Relaxed structures: R3m GeTe(11-20) on Cmc21 Y3GaO6(110)

3 cells of GeTe(11-20) on 2 of Y3GaO6(110), with [1-100] along [1-10]; the film is strained by +0.4% and −2.2% in the plane and +0.1% along its normal. The learned potential PET-MAD placed the film on the substrate, for up to three pairs of terminations. DFT then relaxed up to 6 Å on each side of the interface, with the rest of the substrate held and the rest of the film rigid, and the same atoms of each slab alone.

The interface (12 Ga, 33 Ge, 72 O, 33 Te and 36 Y atoms), relaxed in r2SCAN+rVV10:
186
Lattice="0 7.0733 0 -10.7917 0 0 0 0 57.6" pbc="T T F"
O -9.279 6.769 7.279
O -3.883 6.769 7.279
O -9.419 2.819 7.522
O -4.023 2.819 7.522
Y -8.536 4.748 7.56
Y -3.14 4.748 7.56
Ga -8.586 1.254 8.011
Ga -3.191 1.254 8.011
O -6.8 1.378 8.341
O -1.404 1.378 8.341
O -6.862 4.736 8.824
O -1.466 4.736 8.824
Y -5.616 6.663 8.936
Y -0.22 6.663 8.936
O -9.616 4.93 9.383
O -4.22 4.93 9.383
Y -5.439 3.001 9.469
Y -0.043 3.001 9.469
O -9.523 1.089 9.7
O -4.128 1.089 9.7
O -6.798 6.801 10.833
O -1.402 6.801 10.833
Y -8.102 4.803 10.997
Y -2.706 4.803 10.997
O -6.875 2.923 11.206
O -1.479 2.923 11.206
O -9.578 3.186 11.506
O -4.182 3.186 11.506
Y -8.356 1.34 11.607
Y -2.96 1.34 11.607
O -9.396 6.394 12.222
O -4 6.394 12.222
Ga -5.814 6.576 12.383
Ga -0.419 6.576 12.383
O -6.783 5.096 12.987
O -1.387 5.096 12.987
Y -5.646 3.146 13.111
Y -0.25 3.146 13.111
O -6.591 0.837 13.447
O -1.195 0.837 13.447
O -9.289 1.512 13.986
O -3.893 1.512 13.986
Y -8.344 6.276 14.322
Y -2.948 6.276 14.322
O -9.481 4.327 14.446
O -4.085 4.327 14.446
Ga -8.512 2.847 15.05
Ga -3.117 2.847 15.05
O -6.692 3.04 15.204
O -1.296 3.04 15.204
Y -5.646 1.023 15.774
Y -0.25 1.023 15.774
O -6.874 6.235 15.942
O -1.478 6.235 15.942
O -9.572 6.527 16.174
O -4.176 6.527 16.174
Y -5.396 4.613 16.458
Y 0 4.613 16.458
O -9.481 2.587 16.628
O -4.085 2.587 16.628
O -6.783 1.337 17.701
O -1.387 1.337 17.701
Y -8.094 6.385 17.871
Y -2.698 6.385 17.871
O -6.874 4.471 18.155
O -1.478 4.471 18.155
O -9.572 4.762 18.387
O -4.176 4.762 18.387
Y -8.344 2.901 18.555
Y -2.948 2.901 18.555
O -9.39 0.884 19.125
O -3.994 0.884 19.125
Ga -5.814 1.077 19.279
Ga -0.419 1.077 19.279
O -6.783 6.67 19.883
O -1.387 6.67 19.883
Y -5.646 4.721 20.007
Y -0.25 4.721 20.007
O -6.591 2.412 20.343
O -1.195 2.412 20.343
O -9.289 3.087 20.882
O -3.893 3.087 20.882
Y -8.344 0.778 21.218
Y -2.948 0.778 21.218
O -9.481 5.902 21.342
O -4.085 5.902 21.342
Ga -8.512 4.431 21.928
Ga -3.112 4.424 21.931
O -6.699 4.617 22.085
O -1.296 4.619 22.122
Y -5.653 2.6 22.665
Y -0.237 2.583 22.667
O -1.474 0.741 22.801
O -6.877 0.749 22.857
O -9.566 0.999 23.1
O -4.185 1.021 23.081
Y -10.782 6.21 23.379
Y -5.413 6.174 23.367
O -9.472 4.206 23.509
O -4.056 4.155 23.51
O -1.381 2.838 24.572
O -6.732 2.993 24.594
Y -2.741 0.963 24.74
Y -8.08 0.881 24.847
O -6.903 5.978 25.025
O -1.492 6.233 25.027
O -4.196 6.305 25.324
Y -8.33 4.372 25.409
Y -2.828 4.482 25.394
O -9.58 6.282 25.493
O -9.387 2.452 25.918
O -3.895 2.56 26.108
Ga -5.733 2.715 26.162
Ga -0.349 2.732 26.169
O -6.523 1.129 26.483
O -1.042 4.276 26.826
O -1.351 1.304 26.904
Y -5.689 6.313 26.861
Y -0.394 6.304 26.932
O -6.386 4.128 27.248
Ge -2.692 1.862 28.174
Te -3.176 6.244 28.798
Ge -5.661 3.529 29.124
Te -7.127 1.231 29.43
Te -10.649 3.361 29.516
Ge -9.241 5.641 29.506
Te -7.123 4.791 31.175
Ge -5.559 0.152 31.349
Ge -9.051 2.267 31.383
Te -3.505 2.423 31.448
Ge -1.872 4.631 31.407
Te -10.626 7.046 31.362
Ge -5.502 3.546 33.435
Te -7.016 1.242 33.495
Ge -2.066 1.235 33.487
Te -10.731 3.606 33.478
Ge -9.24 5.91 33.526
Te -3.439 5.939 33.507
Te -10.69 0.082 35.57
Ge -5.588 0.067 35.569
Ge -9.185 2.424 35.569
Te -3.495 2.439 35.57
Te -7.092 4.797 35.57
Ge -1.991 4.782 35.569
Ge -1.991 1.246 37.659
Te -7.092 1.26 37.66
Te -10.69 3.618 37.66
Ge -5.588 3.603 37.659
Ge -9.185 5.961 37.659
Te -3.495 5.976 37.66
Ge -5.588 0.067 39.749
Ge -9.185 2.424 39.749
Ge -1.991 4.782 39.749
Te -10.69 0.082 39.751
Te -3.495 2.439 39.751
Te -7.092 4.797 39.751
Ge -1.991 1.246 41.84
Te -7.092 1.26 41.841
Te -10.69 3.618 41.841
Ge -5.588 3.603 41.84
Ge -9.185 5.961 41.84
Te -3.495 5.976 41.841
Te -10.69 0.082 43.932
Ge -5.588 0.067 43.93
Ge -9.185 2.425 43.93
Te -3.495 2.439 43.932
Te -7.092 4.797 43.932
Ge -1.991 4.782 43.93
Ge -2.011 1.171 45.908
Ge -5.608 3.529 45.908
Ge -9.205 5.886 45.908
Te -7.056 1.242 45.998
Te -10.653 3.6 45.998
Te -3.458 5.957 45.998
Te -10.633 0.068 48.146
Te -3.438 2.426 48.146
Te -7.036 4.784 48.146
Ge -5.416 0.026 48.361
Ge -9.013 2.384 48.361
Ge -1.818 4.741 48.361
Ge -1.845 1.073 49.965
Ge -5.442 3.431 49.965
Ge -9.039 5.788 49.965
Te -7.019 1.255 50.245
Te -10.616 3.613 50.245
Te -3.422 5.971 50.245

The strained slab of R3m GeTe(11-20) alone (33 Ge and 33 Te atoms), relaxed in r2SCAN+rVV10:
66
Lattice="0 7.0733 0 -10.7917 0 0 0 0 34.56" pbc="T T F"
Te -6.964 1.329 6.835
Te -10.562 3.687 6.835
Te -3.367 6.045 6.835
Ge -1.814 1.121 7.07
Ge -5.412 3.479 7.07
Ge -9.009 5.837 7.07
Ge -5.379 0.101 8.714
Ge -8.976 2.459 8.713
Ge -1.782 4.817 8.714
Te -10.589 0.141 8.891
Te -3.395 2.499 8.891
Te -6.992 4.857 8.891
Te -7.01 1.308 11.025
Te -10.608 3.665 11.025
Te -3.413 6.023 11.025
Ge -1.986 1.235 11.129
Ge -5.583 3.594 11.128
Ge -9.18 5.951 11.129
Ge -5.555 0.14 13.103
Te -10.657 0.155 13.104
Ge -9.153 2.498 13.103
Te -3.462 2.513 13.104
Te -7.06 4.871 13.104
Ge -1.958 4.856 13.103
Te -7.06 1.334 15.195
Ge -1.958 1.319 15.193
Te -10.657 3.692 15.195
Ge -5.555 3.677 15.193
Ge -9.153 6.035 15.193
Te -3.462 6.05 15.195
Ge -5.555 0.14 17.284
Te -10.657 0.155 17.285
Ge -9.153 2.498 17.284
Te -3.462 2.513 17.285
Te -7.06 4.871 17.285
Ge -1.958 4.856 17.284
Te -7.06 1.334 19.376
Ge -1.958 1.319 19.374
Te -10.657 3.692 19.376
Ge -5.555 3.677 19.374
Ge -9.153 6.035 19.374
Te -3.462 6.05 19.376
Ge -5.555 0.14 21.465
Te -10.657 0.155 21.466
Ge -9.153 2.498 21.465
Te -3.462 2.513 21.466
Te -7.06 4.871 21.466
Ge -1.958 4.856 21.465
Ge -1.978 1.244 23.442
Ge -5.575 3.602 23.442
Ge -9.172 5.96 23.442
Te -7.023 1.316 23.532
Te -10.62 3.674 23.532
Te -3.426 6.031 23.532
Te -10.6 0.142 25.681
Te -3.406 2.5 25.681
Te -7.003 4.858 25.681
Ge -5.383 0.1 25.895
Ge -8.98 2.457 25.895
Ge -1.786 4.815 25.895
Ge -1.812 1.147 27.499
Ge -5.409 3.504 27.499
Ge -9.007 5.862 27.499
Te -6.986 1.329 27.779
Te -10.584 3.687 27.779
Te -3.389 6.044 27.779
